Relaxed surfaces of CeMgZr3N6 (R3m)

Miller indices refer to the conventional cell with roughly a = 3.7 Å, c = 40.3 Å. A slab's termination, or an adsorbate's site, needn't be the most stable one. Unless it was free, the lattice is the bulk crystal's, which may come from another functional.

A (0001) slab (1 Ce, 1 Mg, 6 N and 3 Zr atoms), relaxed in r2SCAN with the first 4 atoms held:
11
Lattice="3.682 0 0 -1.841 3.1887 0 0 0 26.8088" pbc="T T F"
Ce 0 0 11.246
N 0 2.126 12.224
Zr 0 2.126 14.267
N 0 0 14.463
N 0 0 7.921
Zr 1.841 1.063 8.224
N 1.841 1.063 10.212
Mg 0 0 16.61
N 0 2.126 16.809
Zr 0 2.126 18.798
N 0 0 19.065

A (11-20) slab (6 Ce, 6 Mg, 36 N and 18 Zr atoms), relaxed in r2SCAN:
66
Lattice="6.3774 0 0 2.1258 13.4008 0 0 0 24.7849" pbc="T T F"
N 2.009 1.142 7.692
N 2.215 5.564 7.715
Zr 2.041 3.198 7.845
Zr 2.112 7.634 7.842
N 6.595 12.3 7.809
Ce 6.397 0.201 7.872
N 2.159 9.88 7.878
Zr 6.564 10.349 7.918
N 6.459 3.392 8.047
N 6.487 7.763 7.991
Mg 6.51 5.483 8.078
Ce 3.177 0.097 9.488
N 3.179 12.428 9.494
N 5.299 1.055 9.577
N 3.11 3.283 9.63
Mg 3.17 5.443 9.646
N 5.342 10.034 9.649
Zr 3.208 10.392 9.59
Zr 5.27 3.144 9.679
N 5.26 5.571 9.739
Zr 5.297 7.65 9.68
N 3.15 7.822 9.652
N 2.089 1.016 11.427
Zr 2.051 3.064 11.445
N 2.128 10.087 11.445
Ce 6.35 0.069 11.5
N 6.316 3.255 11.527
Mg 6.335 5.414 11.542
N 2.058 5.586 11.453
Zr 2.075 7.647 11.461
N 6.344 7.89 11.517
Zr 6.381 10.408 11.49
N 6.357 12.413 11.45
Mg 3.146 5.414 13.243
Ce 3.162 0.069 13.285
Zr 5.24 3.064 13.34
N 3.127 3.255 13.258
N 5.247 5.586 13.332
Zr 5.264 7.647 13.324
N 3.155 7.89 13.267
N 5.317 10.087 13.34
Zr 3.193 10.408 13.295
N 3.168 12.413 13.335
N 5.277 1.016 13.358
N 2.071 5.571 15.046
Zr 2.081 3.144 15.106
Mg 6.359 5.443 15.139
Zr 2.108 7.65 15.105
N 6.339 7.822 15.133
N 2.154 10.034 15.136
N 2.11 1.055 15.207
N 6.298 3.283 15.155
Zr 6.397 10.392 15.195
Ce 6.366 0.097 15.297
N 6.368 12.428 15.291
N 3.27 3.392 16.738
Mg 3.321 5.483 16.707
N 3.299 7.763 16.794
Ce 3.208 0.201 16.913
Zr 5.23 3.198 16.94
Zr 5.301 7.634 16.943
N 5.348 9.88 16.907
Zr 3.375 10.349 16.867
N 3.407 12.3 16.976
N 5.197 1.142 17.093
N 5.403 5.564 17.07

A (10-11) slab (4 Ce, 4 Mg, 24 N and 12 Zr atoms), relaxed in r2SCAN with the first 20 atoms held:
44
Lattice="3.682 0 0 -1.841 13.4429 0 0 0 27.071" pbc="T T F"
Zr 1.841 10.609 11.127
N 1.841 8.086 11.327
Mg 1.841 5.673 11.518
N 1.841 3.544 11.687
Ce 1.841 0.338 11.941
N 0 10.335 12.215
Zr 0 7.954 12.403
N 0 5.906 12.566
Zr 0 3.433 12.762
N 0 1.396 12.924
N 0 12.853 14.147
Zr 0 10.861 14.305
N 0 8.338 14.505
Mg 0 5.925 14.697
N 0 3.796 14.866
Ce 0 0.59 15.12
N 1.841 10.587 15.393
Zr 1.841 8.206 15.582
N 1.841 6.158 15.745
Zr 1.841 3.685 15.941
N 0 12.28 7.743
Zr 0 10.33 8.105
N 0 8.071 8.183
N 0 3.291 8.644
Mg 0 5.326 8.591
Ce 1.841 13.393 8.746
Zr 1.841 7.741 9.136
N 1.841 10.202 9.098
N 1.841 5.706 9.383
Zr 1.841 3.088 9.538
N 1.841 0.999 9.695
N 1.841 12.612 10.965
N 1.841 1.648 16.191
N 1.841 13.172 17.523
Zr 1.841 11.119 17.565
N 1.841 8.469 17.679
Mg 1.841 6.225 17.897
N 1.841 4.078 18.014
Ce 1.841 1.012 18.364
N 0 10.622 18.492
Zr 0 8.464 18.665
Zr 0 4.051 19.012
N 0 6.401 19.037
N 0 2.098 19.382

A (10-10) slab (10 Ce, 10 Mg, 60 N and 30 Zr atoms), relaxed in r2SCAN with the first 33 atoms held:
110
Lattice="3.682 0 0 0 40.2025 0 0 0 26.2089" pbc="T T F"
N 0 1.063 12.042
Zr 0 3.107 12.042
N 0 5.588 12.042
Zr 0 7.642 12.042
N 0 10.031 12.042
Ce 0 13.487 12.042
N 0 16.703 12.042
Mg 0 18.839 12.042
N 0 21.259 12.042
Zr 0 23.79 12.042
N 0 25.788 12.042
N 1.841 14.464 13.104
Zr 1.841 16.508 13.104
N 1.841 18.989 13.104
Zr 1.841 21.043 13.104
N 1.841 23.431 13.104
Ce 1.841 26.887 13.104
N 1.841 30.104 13.104
Mg 1.841 32.24 13.104
N 1.841 34.66 13.104
Zr 1.841 37.191 13.104
N 1.841 39.189 13.104
Ce 0 0.086 14.167
N 0 3.302 14.167
Mg 0 5.438 14.167
N 0 7.859 14.167
Zr 0 10.389 14.167
N 0 12.388 14.167
N 0 27.865 14.167
Zr 0 29.908 14.167
N 0 32.389 14.167
Zr 0 34.443 14.167
N 0 36.832 14.167
N 0 12.247 7.756
Ce 0 0.59 7.927
N 0 3.144 7.947
N 0 7.883 7.885
Mg 0 5.49 7.969
Zr 0 10.339 8.007
N 1.841 5.522 8.845
Zr 1.841 7.701 8.839
Ce 1.841 13.431 8.828
N 1.841 25.701 8.772
N 1.841 1.112 8.875
Zr 1.841 3.301 8.904
N 1.841 21.485 8.916
N 1.841 9.994 8.965
N 1.841 16.682 8.991
Zr 1.841 23.715 8.995
Mg 1.841 18.717 9.087
N 0 39.239 9.558
N 0 14.336 9.799
Zr 0 21.076 9.85
Zr 0 16.439 9.884
N 0 19.033 9.901
Ce 0 26.662 9.878
N 0 23.57 9.97
N 0 35.05 9.993
Zr 0 37.188 10.018
N 0 30.093 10.084
Mg 0 32.088 10.195
N 1.841 12.385 10.889
N 1.841 27.692 10.908
Zr 1.841 29.746 10.937
N 1.841 32.533 10.946
Zr 1.841 34.544 10.909
Ce 1.841 0.002 11.005
N 1.841 3.325 11.027
Mg 1.841 5.481 11.044
N 1.841 7.805 10.99
N 1.841 37.128 11
Zr 1.841 10.41 11.065
Zr 1.841 3.156 15.15
N 1.841 1.054 15.216
N 1.841 5.505 15.168
Zr 1.841 7.663 15.169
N 1.841 9.901 15.19
N 1.841 16.823 15.198
N 1.841 21.228 15.209
Mg 1.841 18.916 15.263
Zr 1.841 23.79 15.305
N 1.841 25.879 15.38
Ce 1.841 13.515 15.463
Zr 0 16.62 16.18
Zr 0 21.089 16.205
N 0 23.313 16.201
N 0 14.704 16.348
Ce 0 27.021 16.328
N 0 30.131 16.268
Mg 0 32.28 16.327
N 0 34.548 16.27
N 0 19.079 16.398
Zr 0 37.209 16.389
N 0 39.25 16.416
N 1.841 3.238 17.249
N 1.841 12.232 17.195
Mg 1.841 5.421 17.322
N 1.841 7.591 17.273
Zr 1.841 30.002 17.255
Zr 1.841 34.457 17.258
N 1.841 36.633 17.265
Ce 1.841 0.314 17.4
Zr 1.841 10.307 17.427
N 1.841 28.034 17.438
N 1.841 32.383 17.458
Zr 0 3.232 18.261
Zr 0 7.592 18.27
N 0 9.645 18.314
N 0 1.21 18.492
N 0 5.416 18.49
